Relaxed structures from a DFT study of these cases:
- bis(tert-butylimido)bis(dimethylamido)molybdenum adsorbed on a full inhibitor layer of acetylacetone (enol) (bound by Hacac → C5H7O2* + ½ H2; 3.3 per nm²) on bare Mo(110)
- the reaction [C5H7O2]* + Mo(NtBu)2(NMe2)2 → NMe2* + [C5H7O2]Mo(NtBu)2(NMe2)* (Mo(NtBu)2(NMe2)2 = bis(tert-butylimido)bis(dimethylamido)molybdenum) at a full inhibitor layer of acetylacetone (enol) (bound by Hacac → C5H7O2* + ½ H2; 3.3 per nm²) on bare Mo(110)
- the reaction Mo(NtBu)2(NMe2)2 → Mo(NtBu)2(NMe2)* + NMe2* (Mo(NtBu)2(NMe2)2 = bis(tert-butylimido)bis(dimethylamido)molybdenum) at a full inhibitor layer of acetylacetone (enol) (bound by Hacac → C5H7O2* + ½ H2; 3.3 per nm²) on bare Mo(110)
- the reaction Mo(NtBu)2(NMe2)2 → Mo(NtBu)(NMe2)2* + NtBu* (Mo(NtBu)2(NMe2)2 = bis(tert-butylimido)bis(dimethylamido)molybdenum) at a full inhibitor layer of acetylacetone (enol) (bound by Hacac → C5H7O2* + ½ H2; 3.3 per nm²) on bare Mo(110)
- bis(tert-butylimido)bis(dimethylamido)molybdenum adsorbed on a full inhibitor layer of acetylacetone (enol) (bound by Hacac → C5H7O2* + ½ H2; 3.3 per nm²), less one molecule per cell, on bare Mo(110)
- the reaction Mo(NtBu)2(NMe2)2 → Mo(NtBu)2(NMe2)* + NMe2* (Mo(NtBu)2(NMe2)2 = bis(tert-butylimido)bis(dimethylamido)molybdenum) at a full inhibitor layer of acetylacetone (enol) (bound by Hacac → C5H7O2* + ½ H2; 3.3 per nm²), less one molecule per cell, on bare Mo(110)
- the reaction [C5H7O2]* + Mo(NtBu)2(NMe2)2 → NMe2* + [C5H7O2]Mo(NtBu)2(NMe2)* (Mo(NtBu)2(NMe2)2 = bis(tert-butylimido)bis(dimethylamido)molybdenum) at a full inhibitor layer of acetylacetone (enol) (bound by Hacac → C5H7O2* + ½ H2; 3.3 per nm²), less one molecule per cell, on bare Mo(110)
- the reaction Mo(NtBu)2(NMe2)2 → Mo(NtBu)(NMe2)2* + NtBu* (Mo(NtBu)2(NMe2)2 = bis(tert-butylimido)bis(dimethylamido)molybdenum) at a full inhibitor layer of acetylacetone (enol) (bound by Hacac → C5H7O2* + ½ H2; 3.3 per nm²), less one molecule per cell, on bare Mo(110)

They can include metastable forms and reference structures, such as a clean host or a free molecule. Learned potentials proposed many of the starting structures, and made any amorphous part.

A slab (C20H28Mo88O8), relaxed in r2SCAN+rVV10 with the first 44 atoms held:
144
Lattice="12.9631 0 0 -6.1003 11.8623 0 0 0 25" pbc="T T F"
Mo 6.482 0 6
Mo 9.15 0.539 6
Mo 11.819 1.078 6
Mo 1.525 1.618 6
Mo 4.194 2.157 6
Mo 6.863 2.696 6
Mo 9.532 3.235 6
Mo -0.762 3.774 6
Mo 1.906 4.314 6
Mo 4.575 4.853 6
Mo 7.244 5.392 6
Mo -3.05 5.931 6
Mo -0.381 6.47 6
Mo 2.288 7.01 6
Mo 4.957 7.549 6
Mo 7.625 8.088 6
Mo -2.669 8.627 6
Mo 0 9.166 6
Mo 2.669 9.706 6
Mo 5.338 10.245 6
Mo -4.957 10.784 6
Mo -2.288 11.323 6
Mo 0 0 8.223
Mo 2.669 0.539 8.223
Mo 5.338 1.078 8.223
Mo 8.007 1.618 8.223
Mo 10.676 2.157 8.223
Mo 0.381 2.696 8.223
Mo 3.05 3.235 8.223
Mo 5.719 3.774 8.223
Mo 8.388 4.314 8.223
Mo -1.906 4.853 8.223
Mo 0.763 5.392 8.223
Mo 3.431 5.931 8.223
Mo 6.1 6.47 8.223
Mo 8.769 7.01 8.223
Mo -1.525 7.549 8.223
Mo 1.144 8.088 8.223
Mo 3.813 8.627 8.223
Mo 6.482 9.166 8.223
Mo -3.813 9.706 8.223
Mo -1.144 10.245 8.223
Mo 1.525 10.784 8.223
Mo 4.194 11.323 8.223
Mo 9.154 0.516 10.423
Mo 11.816 1.07 10.437
Mo 6.864 2.673 10.431
Mo -0.75 3.767 10.442
Mo 1.894 4.338 10.386
Mo 7.631 8.069 10.417
Mo -2.691 8.635 10.39
Mo -2.268 11.323 10.449
Mo 1.555 1.608 10.46
Mo 4.215 2.156 10.503
Mo 9.524 3.266 10.451
Mo 4.583 4.856 10.509
Mo 7.258 5.387 10.452
Mo -3.037 5.943 10.488
Mo -0.388 6.485 10.499
Mo 2.271 7.008 10.461
Mo 4.968 7.544 10.461
Mo -0.007 9.167 10.475
Mo 2.673 9.703 10.487
Mo 5.36 10.251 10.453
Mo -4.959 10.806 10.5
Mo 0.402 11.857 10.46
Mo 3.737 8.595 12.544
Mo 0.009 0.074 12.617
Mo 10.693 2.114 12.572
Mo 0.4 2.791 12.578
Mo 2.901 3.263 12.647
Mo 8.361 4.302 12.609
Mo 3.469 5.89 12.642
Mo 8.823 6.948 12.644
Mo -1.602 7.718 12.65
Mo 6.519 9.078 12.646
Mo -3.805 9.744 12.586
Mo -1.129 10.326 12.604
Mo 1.471 10.757 12.633
Mo 2.609 0.567 12.739
Mo 5.265 1.087 12.657
Mo 8.059 1.612 12.654
Mo 5.895 3.764 12.735
Mo 0.752 5.454 12.669
Mo 6.131 6.517 12.688
Mo 1.148 8.121 12.696
Mo 4.194 11.315 12.668
Mo -1.694 4.84 12.773
O 9.689 5.449 14.083
O 5.788 10.876 14.061
O 2.652 11.855 14.133
O -1.389 3.132 14.192
O 5.16 2.463 14.267
O 4.809 6.468 14.268
O 0.84 6.628 14.323
O 1.411 0.21 14.391
C 3.772 4.374 14.481
C 5.11 5.09 14.519
C 9.316 2.305 14.629
C 3.859 2.908 14.618
C -0.417 5.986 14.618
C -2.914 6.709 14.648
C 7.786 9.689 14.613
C -4.19 10.783 14.597
C 8.359 1.205 14.742
C 10.763 2.08 14.692
C -1.482 7.021 14.707
C 6.331 9.749 14.682
H 8.928 3.246 15.038
H 3.034 4.827 15.157
H 8.145 8.831 15.159
H -1.26 7.807 15.438
H 4.478 9.134 15.542
H -2.275 11.316 15.454
H 6.604 0.357 15.61
H -0.533 1.057 15.577
H 0.494 4.335 15.703
H 8.162 6.942 15.703
H -2.769 9.665 15.741
C -3.139 10.687 15.681
C 11.392 1.308 15.803
C 5.86 4.951 15.826
H 6.807 5.49 15.793
C 5.534 9.208 15.821
C 7.416 1.036 15.883
H 3.355 1.236 15.88
C 3.33 2.318 15.892
C -0.238 5.13 15.858
C 9.236 6.95 15.897
H 10.838 0.387 15.985
H 2.294 2.624 16.043
H 6.072 3.904 16.035
H -1.183 4.667 16.143
H 5.874 8.206 16.082
H 6.982 1.996 16.158
H -3.457 7.886 16.382
H 5.25 5.357 16.645
H 9.457 6.139 16.602
H 11.366 1.909 16.721
H 3.928 2.673 16.741
H 0.103 5.773 16.678
H 5.617 9.854 16.704
H -3.55 10.974 16.658
H 7.941 0.626 16.754

A slab (C32H58Mo89N4O8), relaxed in r2SCAN+rVV10 with the first 44 atoms held:
191
Lattice="12.9631 0 0 -6.1003 11.8623 0 0 0 30" pbc="T T F"
Mo 6.482 0 6
Mo 9.15 0.539 6
Mo 11.819 1.078 6
Mo 1.525 1.618 6
Mo 4.194 2.157 6
Mo 6.863 2.696 6
Mo 9.532 3.235 6
Mo -0.762 3.774 6
Mo 1.906 4.314 6
Mo 4.575 4.853 6
Mo 7.244 5.392 6
Mo -3.05 5.931 6
Mo -0.381 6.47 6
Mo 2.288 7.01 6
Mo 4.957 7.549 6
Mo 7.625 8.088 6
Mo -2.669 8.627 6
Mo 0 9.166 6
Mo 2.669 9.706 6
Mo 5.338 10.245 6
Mo -4.957 10.784 6
Mo -2.288 11.323 6
Mo 0 0 8.223
Mo 2.669 0.539 8.223
Mo 5.338 1.078 8.223
Mo 8.007 1.618 8.223
Mo 10.676 2.157 8.223
Mo 0.381 2.696 8.223
Mo 3.05 3.235 8.223
Mo 5.719 3.774 8.223
Mo 8.388 4.314 8.223
Mo -1.906 4.853 8.223
Mo 0.763 5.392 8.223
Mo 3.431 5.931 8.223
Mo 6.1 6.47 8.223
Mo 8.769 7.01 8.223
Mo -1.525 7.549 8.223
Mo 1.144 8.088 8.223
Mo 3.813 8.627 8.223
Mo 6.482 9.166 8.223
Mo -3.813 9.706 8.223
Mo -1.144 10.245 8.223
Mo 1.525 10.784 8.223
Mo 4.194 11.323 8.223
Mo 9.148 0.515 10.425
Mo 11.821 1.067 10.432
Mo 6.86 2.674 10.435
Mo 9.522 3.264 10.445
Mo -0.749 3.765 10.438
Mo 1.895 4.338 10.382
Mo 7.258 5.386 10.446
Mo 7.627 8.067 10.425
Mo -2.686 8.632 10.382
Mo -2.259 11.329 10.443
Mo 6.502 0.016 10.454
Mo 1.557 1.608 10.46
Mo 4.21 2.16 10.506
Mo 4.585 4.858 10.508
Mo -3.04 5.941 10.48
Mo -0.379 6.487 10.495
Mo 2.267 7.005 10.461
Mo 4.972 7.547 10.46
Mo 0.002 9.183 10.483
Mo 2.658 9.703 10.503
Mo 5.357 10.254 10.46
Mo -4.959 10.802 10.498
Mo 3.762 8.602 12.503
Mo -0.004 0.065 12.616
Mo 5.263 1.109 12.646
Mo 10.699 2.12 12.565
Mo 0.414 2.784 12.566
Mo 8.353 4.309 12.598
Mo 3.46 5.887 12.618
Mo 8.82 6.938 12.621
Mo -1.594 7.701 12.647
Mo -3.803 9.76 12.564
Mo -1.145 10.327 12.562
Mo 8.07 1.607 12.659
Mo 2.913 3.267 12.655
Mo 5.893 3.783 12.736
Mo 0.75 5.46 12.659
Mo 6.123 6.486 12.714
Mo 6.548 9.07 12.684
Mo 1.535 10.756 12.72
Mo 4.218 11.355 12.674
Mo 2.611 0.553 12.757
Mo -1.682 4.834 12.759
Mo 1.056 8.125 12.787
O 9.672 5.418 14.055
O 5.824 10.829 14.083
O 8.794 0.083 14.184
O -1.339 3.138 14.161
O 5.155 2.5 14.269
O 4.749 6.535 14.258
O 1.402 0.268 14.404
O 0.825 6.569 14.355
C 3.762 4.419 14.473
C 5.082 5.169 14.528
H 3.582 9.144 14.531
N 1.442 9.416 14.46
C 7.904 9.712 14.509
C 9.361 2.384 14.623
C 3.857 2.954 14.624
C -0.44 5.928 14.621
C -2.933 6.677 14.617
C -4.136 10.87 14.581
C 10.796 2.119 14.687
C -1.503 6.97 14.706
C 6.44 9.725 14.713
C 8.392 1.306 14.756
H 8.992 3.341 15.006
H -0.561 9.768 15.026
H 3.016 4.87 15.142
H 8.309 8.878 15.059
C 2.677 9.184 15.177
H -1.305 7.73 15.465
C 0.419 9.597 15.484
H -2.268 11.418 15.548
H 6.555 0.628 15.63
H -0.505 1.096 15.568
H 8.114 6.987 15.588
H 0.467 4.274 15.703
C -3.135 10.776 15.711
C 11.415 1.331 15.79
C 9.176 6.941 15.834
H 2.634 8.237 15.756
H -2.763 9.754 15.776
H 10.874 0.397 15.943
C 7.433 1.22 15.892
H 3.26 1.302 15.881
C 3.338 2.381 15.908
C -0.27 5.066 15.856
C 5.788 5.059 15.861
H 6.722 5.619 15.868
H 2.892 10.003 15.877
H 2.343 2.778 16.116
H 6.011 4.017 16.087
H -1.215 4.602 16.141
H 0.359 8.705 16.129
H 4.849 9.237 16.108
C 5.929 9.336 16.064
H 0.668 10.447 16.13
H 7.094 2.221 16.153
H -3.496 7.855 16.347
H 6.357 8.374 16.347
H 9.322 6.109 16.535
H 5.127 5.46 16.641
H 11.373 1.908 16.724
H 4.007 2.662 16.734
H 0.063 5.718 16.676
H -3.6 11.04 16.671
H 7.92 0.781 16.773
H 6.232 10.08 16.811
H -1.701 8.627 17.604
H 3.695 11.293 17.749
H -1.878 6.135 18.064
Mo 2.04 7.531 18.39
H 3.051 3.861 18.518
H 1.24 11.152 18.484
H 1.46 4.636 18.584
C -1.649 8.801 18.68
N 3.092 5.936 18.843
N 0.338 7.422 18.791
H -1.078 9.716 18.848
H 4.957 10.629 18.793
C 3.993 11.14 18.788
H 5.053 5.181 18.931
N 2.825 9.032 18.853
C 2.461 4.639 19.016
C -1.794 6.337 19.132
H -2.664 8.941 19.06
H 4.897 6.924 19.24
H 10.21 0.255 19.263
C 4.431 5.954 19.402
C -0.97 7.609 19.363
H -2.798 6.446 19.549
C 2.941 10.303 19.522
C 1.596 11.033 19.51
H -1.308 5.482 19.606
H 7.785 0.16 19.967
H 2.386 4.375 20.08
H 0.853 10.457 20.062
H 4.408 5.748 20.481
C -0.822 7.865 20.866
H -0.227 8.762 21.043
H 4.343 9.521 20.979
C 3.386 10.047 20.966
H -0.319 7.023 21.343
H -1.803 7.997 21.328
H 2.648 9.429 21.48
H 3.497 10.989 21.507

A slab (C32H58Mo89N4O8), relaxed in r2SCAN+rVV10 with the first 44 atoms held:
191
Lattice="12.9631 0 0 -6.1003 11.8623 0 0 0 30" pbc="T T F"
Mo 6.482 0 6
Mo 9.15 0.539 6
Mo 11.819 1.078 6
Mo 1.525 1.618 6
Mo 4.194 2.157 6
Mo 6.863 2.696 6
Mo 9.532 3.235 6
Mo -0.762 3.774 6
Mo 1.906 4.314 6
Mo 4.575 4.853 6
Mo 7.244 5.392 6
Mo -3.05 5.931 6
Mo -0.381 6.47 6
Mo 2.288 7.01 6
Mo 4.957 7.549 6
Mo 7.625 8.088 6
Mo -2.669 8.627 6
Mo 0 9.166 6
Mo 2.669 9.706 6
Mo 5.338 10.245 6
Mo -4.957 10.784 6
Mo -2.288 11.323 6
Mo 0 0 8.223
Mo 2.669 0.539 8.223
Mo 5.338 1.078 8.223
Mo 8.007 1.618 8.223
Mo 10.676 2.157 8.223
Mo 0.381 2.696 8.223
Mo 3.05 3.235 8.223
Mo 5.719 3.774 8.223
Mo 8.388 4.314 8.223
Mo -1.906 4.853 8.223
Mo 0.763 5.392 8.223
Mo 3.431 5.931 8.223
Mo 6.1 6.47 8.223
Mo 8.769 7.01 8.223
Mo -1.525 7.549 8.223
Mo 1.144 8.088 8.223
Mo 3.813 8.627 8.223
Mo 6.482 9.166 8.223
Mo -3.813 9.706 8.223
Mo -1.144 10.245 8.223
Mo 1.525 10.784 8.223
Mo 4.194 11.323 8.223
Mo 9.149 0.516 10.424
Mo 11.822 1.067 10.433
Mo 6.861 2.674 10.434
Mo 9.523 3.266 10.443
Mo -0.748 3.767 10.441
Mo 1.895 4.338 10.384
Mo 7.259 5.387 10.448
Mo 7.626 8.067 10.425
Mo -2.69 8.632 10.382
Mo -2.261 11.328 10.444
Mo 6.502 0.015 10.456
Mo 1.556 1.606 10.463
Mo 4.21 2.16 10.507
Mo 4.586 4.857 10.51
Mo -3.042 5.941 10.479
Mo -0.377 6.486 10.497
Mo 2.27 6.998 10.456
Mo 4.972 7.547 10.462
Mo 0.003 9.181 10.479
Mo 2.659 9.701 10.497
Mo 5.358 10.253 10.454
Mo -4.959 10.802 10.499
Mo 3.76 8.606 12.498
Mo -0.006 0.06 12.618
Mo 5.262 1.11 12.644
Mo 10.7 2.12 12.563
Mo 0.412 2.788 12.569
Mo 8.353 4.307 12.597
Mo 3.46 5.884 12.622
Mo 8.815 6.941 12.628
Mo -1.598 7.7 12.634
Mo -3.805 9.761 12.57
Mo -1.148 10.326 12.558
Mo 8.076 1.611 12.662
Mo 2.911 3.264 12.657
Mo 5.892 3.781 12.732
Mo 0.75 5.46 12.67
Mo 6.119 6.487 12.718
Mo 6.549 9.072 12.682
Mo 1.531 10.767 12.707
Mo 4.216 11.343 12.67
Mo 2.608 0.556 12.759
Mo -1.688 4.837 12.764
Mo 1.061 8.125 12.781
O 9.657 5.418 14.062
O 5.814 10.812 14.082
O 8.808 0.069 14.173
O -1.333 3.135 14.157
O 5.166 2.495 14.271
O 4.751 6.524 14.274
O 1.396 0.265 14.403
O 0.807 6.573 14.367
N 1.363 9.448 14.444
C 3.766 4.407 14.475
C 5.086 5.158 14.527
C 7.89 9.713 14.539
C 9.373 2.366 14.634
C 3.867 2.942 14.627
C -0.463 5.934 14.624
C -2.954 6.679 14.623
H 3.496 9.298 14.553
C -4.145 10.865 14.587
C 10.809 2.106 14.682
C -1.522 6.978 14.69
C 6.43 9.716 14.718
C 8.41 1.283 14.763
H -0.653 9.787 14.947
H 9.001 3.319 15.023
H 3.019 4.852 15.146
H 8.3 8.874 15.079
C 2.577 9.112 15.148
H -1.331 7.744 15.444
C 0.314 9.618 15.435
H -0.508 1.021 15.536
H 2.566 8.089 15.544
H -2.269 11.41 15.532
H 6.548 0.637 15.597
H 8.126 6.965 15.67
C -3.144 10.785 15.718
C 11.443 1.341 15.792
H 0.428 4.296 15.752
C 5.823 5.021 15.841
H -2.786 9.759 15.811
C 7.454 1.166 15.894
H 3.366 1.295 15.927
C 3.354 2.377 15.919
C -0.316 5.086 15.874
H 6.71 5.653 15.86
C 9.197 6.934 15.871
H 4.896 8.721 15.894
H 6.129 3.988 16
C 5.838 9.252 16.012
H 2.744 9.828 16.038
H 10.844 0.467 16.054
H 2.324 2.697 16.082
H -1.267 4.62 16.138
H 0.229 8.725 16.068
H 0.541 10.461 16.095
H 7.168 2.158 16.243
H -3.466 7.861 16.36
H 6.533 8.559 16.488
H 9.39 6.115 16.576
H 7.922 0.625 16.733
H 11.498 1.989 16.676
H 5.16 5.32 16.666
H -0.009 5.741 16.7
H 5.687 10.099 16.695
H -3.603 11.083 16.67
H 3.971 2.736 16.754
H 2.925 6.378 17.448
H -0.835 11.794 17.504
H -1.292 9.319 17.794
H 1.535 7.387 17.878
H 9.77 1.907 18.238
C 2.514 7.048 18.218
H 5.18 7.075 18.239
Mo 2.741 10.023 18.324
N 3.402 8.175 18.437
C 5.347 0.033 18.587
H 12.103 0.837 18.555
N 1.043 10.264 18.694
H 6.043 0.846 18.803
C 4.692 7.758 18.947
C -1.227 9.447 18.877
H 4.363 0.298 18.982
N 3.854 11.208 18.984
H 2.38 6.46 19.136
H 5.337 8.622 19.099
C -0.258 10.588 19.217
C 9.573 1.722 19.295
H -0.879 8.51 19.314
H -2.228 9.663 19.258
H 8.5 1.561 19.419
C 11.852 0.695 19.607
C 10.342 0.486 19.775
H 9.866 2.606 19.867
H 4.585 7.224 19.902
H 6.295 11.683 19.973
H -0.78 1.572 20.168
C -0.151 10.75 20.737
H 0.514 11.58 20.979
C 10.015 0.201 21.244
H 0.252 9.842 21.187
H -1.135 10.953 21.167
H 8.944 0.032 21.363
H 4.442 11.17 21.582
H 10.314 1.044 21.871

A slab (C20H28Mo88O8), relaxed in r2SCAN+rVV10 with the first 44 atoms held:
144
Lattice="12.9631 0 0 -6.1003 11.8623 0 0 0 25" pbc="T T F"
Mo 6.482 0 6
Mo 9.15 0.539 6
Mo 11.819 1.078 6
Mo 1.525 1.618 6
Mo 4.194 2.157 6
Mo 6.863 2.696 6
Mo 9.532 3.235 6
Mo -0.762 3.774 6
Mo 1.906 4.314 6
Mo 4.575 4.853 6
Mo 7.244 5.392 6
Mo -3.05 5.931 6
Mo -0.381 6.47 6
Mo 2.288 7.01 6
Mo 4.957 7.549 6
Mo 7.625 8.088 6
Mo -2.669 8.627 6
Mo 0 9.166 6
Mo 2.669 9.706 6
Mo 5.338 10.245 6
Mo -4.957 10.784 6
Mo -2.288 11.323 6
Mo 0 0 8.223
Mo 2.669 0.539 8.223
Mo 5.338 1.078 8.223
Mo 8.007 1.618 8.223
Mo 10.676 2.157 8.223
Mo 0.381 2.696 8.223
Mo 3.05 3.235 8.223
Mo 5.719 3.774 8.223
Mo 8.388 4.314 8.223
Mo -1.906 4.853 8.223
Mo 0.763 5.392 8.223
Mo 3.431 5.931 8.223
Mo 6.1 6.47 8.223
Mo 8.769 7.01 8.223
Mo -1.525 7.549 8.223
Mo 1.144 8.088 8.223
Mo 3.813 8.627 8.223
Mo 6.482 9.166 8.223
Mo -3.813 9.706 8.223
Mo -1.144 10.245 8.223
Mo 1.525 10.784 8.223
Mo 4.194 11.323 8.223
Mo 9.156 0.517 10.422
Mo 11.817 1.07 10.438
Mo 6.863 2.675 10.433
Mo 9.525 3.266 10.45
Mo -0.75 3.768 10.442
Mo 1.894 4.339 10.384
Mo 7.26 5.387 10.45
Mo 7.629 8.066 10.421
Mo -2.692 8.635 10.39
Mo -2.267 11.323 10.448
Mo 1.555 1.609 10.46
Mo 4.213 2.156 10.503
Mo 4.585 4.857 10.508
Mo -3.037 5.943 10.489
Mo -0.388 6.486 10.5
Mo 2.272 7.01 10.459
Mo 4.969 7.545 10.462
Mo -0.007 9.166 10.475
Mo 2.674 9.703 10.489
Mo 5.36 10.251 10.454
Mo -4.96 10.805 10.499
Mo 0.402 11.857 10.462
Mo 3.743 8.592 12.546
Mo 0.006 0.074 12.615
Mo 10.691 2.117 12.574
Mo 0.402 2.791 12.576
Mo 2.905 3.265 12.648
Mo 8.361 4.306 12.607
Mo 3.463 5.891 12.632
Mo 8.82 6.948 12.643
Mo 6.525 9.081 12.646
Mo -3.807 9.748 12.586
Mo -1.128 10.329 12.602
Mo 1.472 10.758 12.631
Mo 2.608 0.561 12.742
Mo 5.263 1.09 12.657
Mo 8.059 1.612 12.651
Mo 5.894 3.769 12.727
Mo 0.748 5.455 12.665
Mo 6.129 6.495 12.7
Mo -1.606 7.72 12.653
Mo 1.147 8.122 12.695
Mo 4.194 11.317 12.668
Mo -1.693 4.838 12.774
O 9.69 5.45 14.083
O 5.79 10.878 14.063
O 2.647 11.86 14.132
O -1.393 3.134 14.196
O 5.163 2.481 14.265
O 4.782 6.505 14.266
O 0.843 6.626 14.321
O 1.41 0.223 14.394
C 3.774 4.396 14.474
C 5.102 5.133 14.518
C 9.31 2.311 14.629
C 3.865 2.931 14.619
C -0.413 5.984 14.618
C -2.91 6.711 14.644
C 7.795 9.697 14.603
C -4.186 10.798 14.596
C 8.352 1.211 14.74
C 10.757 2.085 14.694
C -1.477 7.019 14.706
C 6.339 9.751 14.681
H 8.921 3.251 15.038
H 3.032 4.846 15.146
H 8.159 8.842 15.151
H -1.255 7.806 15.435
H -2.277 11.337 15.459
H 6.6 0.357 15.608
H -0.541 1.063 15.579
H 4.495 9.136 15.565
H 0.501 4.336 15.706
H 8.168 6.957 15.697
H -2.762 9.684 15.742
C -3.138 10.704 15.683
C 11.383 1.311 15.805
C 5.85 4.998 15.826
H 6.779 5.567 15.806
C 5.554 9.218 15.832
C 7.405 1.044 15.879
H 3.362 1.261 15.883
C 3.34 2.344 15.895
C -0.233 5.13 15.859
C 9.241 6.959 15.892
H 10.831 0.388 15.985
H 6.095 3.954 16.018
H 6.962 2.003 16.143
H 2.305 2.652 16.051
H -1.177 4.665 16.143
H 5.902 8.221 16.099
H -3.447 7.894 16.375
H 5.224 5.371 16.648
H 9.457 6.147 16.598
H 11.356 1.912 16.723
H 3.943 2.697 16.742
H 0.105 5.776 16.678
H 5.642 9.873 16.709
H -3.554 10.988 16.659
H 7.93 0.647 16.757

A slab (C32H58Mo89N4O8, net moment 0.9 μB), relaxed in r2SCAN+rVV10 with the first 44 atoms held:
191
Lattice="12.9631 0 0 -6.1003 11.8623 0 0 0 30" pbc="T T F"
Mo 6.482 0 6
Mo 9.15 0.539 6
Mo 11.819 1.078 6
Mo 1.525 1.618 6
Mo 4.194 2.157 6
Mo 6.863 2.696 6
Mo 9.532 3.235 6
Mo -0.762 3.774 6
Mo 1.906 4.314 6
Mo 4.575 4.853 6
Mo 7.244 5.392 6
Mo -3.05 5.931 6
Mo -0.381 6.47 6
Mo 2.288 7.01 6
Mo 4.957 7.549 6
Mo 7.625 8.088 6
Mo -2.669 8.627 6
Mo 0 9.166 6
Mo 2.669 9.706 6
Mo 5.338 10.245 6
Mo -4.957 10.784 6
Mo -2.288 11.323 6
Mo 0 0 8.223
Mo 2.669 0.539 8.223
Mo 5.338 1.078 8.223
Mo 8.007 1.618 8.223
Mo 10.676 2.157 8.223
Mo 0.381 2.696 8.223
Mo 3.05 3.235 8.223
Mo 5.719 3.774 8.223
Mo 8.388 4.314 8.223
Mo -1.906 4.853 8.223
Mo 0.763 5.392 8.223
Mo 3.431 5.931 8.223
Mo 6.1 6.47 8.223
Mo 8.769 7.01 8.223
Mo -1.525 7.549 8.223
Mo 1.144 8.088 8.223
Mo 3.813 8.627 8.223
Mo 6.482 9.166 8.223
Mo -3.813 9.706 8.223
Mo -1.144 10.245 8.223
Mo 1.525 10.784 8.223
Mo 4.194 11.323 8.223
Mo 9.149 0.517 10.423
Mo 11.823 1.067 10.433
Mo 6.861 2.674 10.435
Mo 9.523 3.266 10.444
Mo -0.748 3.765 10.44
Mo 1.895 4.338 10.384
Mo 7.259 5.387 10.448
Mo 7.627 8.066 10.426
Mo -2.689 8.631 10.382
Mo -2.259 11.328 10.443
Mo 6.501 0.017 10.454
Mo 1.556 1.606 10.463
Mo 4.209 2.16 10.507
Mo 4.586 4.857 10.51
Mo -3.041 5.94 10.481
Mo -0.379 6.484 10.494
Mo 2.268 7.004 10.459
Mo 4.972 7.548 10.463
Mo 0.002 9.182 10.48
Mo 2.658 9.703 10.499
Mo 5.357 10.254 10.456
Mo -4.958 10.802 10.499
Mo 3.761 8.601 12.497
Mo -0.004 0.058 12.619
Mo 5.263 1.108 12.645
Mo 10.701 2.121 12.565
Mo 0.414 2.785 12.569
Mo 8.355 4.309 12.599
Mo 3.462 5.883 12.621
Mo 8.819 6.939 12.629
Mo -1.594 7.702 12.637
Mo -3.803 9.761 12.568
Mo -1.145 10.329 12.558
Mo 8.074 1.608 12.658
Mo 2.914 3.263 12.657
Mo 5.894 3.781 12.733
Mo 0.75 5.459 12.663
Mo 6.122 6.485 12.721
Mo 6.556 9.068 12.684
Mo 1.536 10.76 12.71
Mo 4.222 11.355 12.667
Mo 2.61 0.554 12.761
Mo -1.684 4.836 12.765
Mo 1.055 8.123 12.777
O 9.666 5.422 14.063
O 5.818 10.804 14.082
O 8.806 0.072 14.171
O -1.337 3.134 14.164
O 5.167 2.496 14.272
O 4.751 6.526 14.274
O 1.399 0.266 14.406
O 0.819 6.571 14.36
N 1.432 9.423 14.441
C 3.767 4.408 14.474
C 5.086 5.16 14.53
H 3.573 9.258 14.506
C 7.901 9.713 14.533
C 9.364 2.372 14.63
C 3.868 2.943 14.628
C -0.451 5.935 14.623
C -2.941 6.683 14.623
C -4.136 10.868 14.585
C 10.8 2.109 14.686
C -1.509 6.981 14.694
C 6.441 9.711 14.72
C 8.402 1.287 14.757
H 8.992 3.325 15.019
H -0.57 9.774 15.003
H 3.018 4.853 15.144
H 8.316 8.875 15.071
C 2.668 9.144 15.143
H -1.315 7.745 15.45
C 0.407 9.587 15.463
H -2.258 11.414 15.523
H 6.551 0.612 15.586
H -0.522 1.028 15.553
H 2.666 8.145 15.598
H 0.442 4.296 15.746
H 8.135 6.97 15.665
C -3.129 10.784 15.71
C 11.423 1.337 15.798
C 5.819 5.027 15.846
H -2.766 9.76 15.794
C 7.44 1.17 15.883
H 3.376 1.296 15.931
C 3.357 2.378 15.921
C -0.3 5.088 15.872
H 6.706 5.658 15.867
C 9.207 6.939 15.87
H 4.922 8.727 15.93
H 2.858 9.898 15.937
H 10.828 0.454 16.037
H 6.124 3.995 16.01
C 5.868 9.256 16.026
H 2.325 2.692 16.084
H -1.25 4.624 16.142
H 0.329 8.682 16.083
H 0.658 10.418 16.131
H 7.122 2.162 16.203
H -3.458 7.863 16.362
H 6.572 8.566 16.493
H 9.395 6.116 16.571
H 7.909 0.665 16.741
H 11.458 1.972 16.693
H 5.153 5.329 16.668
H 0.014 5.743 16.696
H 5.732 10.107 16.708
H -3.583 11.075 16.667
H 3.972 2.743 16.755
H 2.854 6.495 17.462
H -0.797 11.823 17.483
H -1.266 9.376 17.893
H 1.484 7.466 18.027
H 5.138 7.152 18.16
C 2.479 7.108 18.294
H 9.724 1.932 18.375
N 3.373 8.223 18.55
C 5.34 0.131 18.56
Mo 2.735 10.083 18.595
H 12.067 0.928 18.667
H 6.03 0.953 18.754
H 4.341 0.423 18.894
C 4.693 7.775 18.947
N 1.021 10.369 18.853
C -1.258 9.568 18.969
H 5.346 8.628 19.126
H 2.391 6.456 19.175
N 3.861 11.271 19.236
H -2.277 9.807 19.284
C -0.303 10.726 19.291
C 9.556 1.794 19.445
H -0.937 8.659 19.479
H 8.489 1.624 19.603
C 11.856 0.815 19.731
H 4.645 7.168 19.862
C 10.356 0.593 19.958
H 9.85 2.708 19.966
H 6.324 11.823 20.104
H -0.768 1.714 20.251
C -0.269 10.978 20.801
H 0.4 11.811 21.026
H -1.268 11.221 21.171
H 0.095 10.094 21.326
C 10.078 0.373 21.449
H 9.013 0.2 21.61
H 4.527 11.365 21.812
H 10.385 1.248 22.026
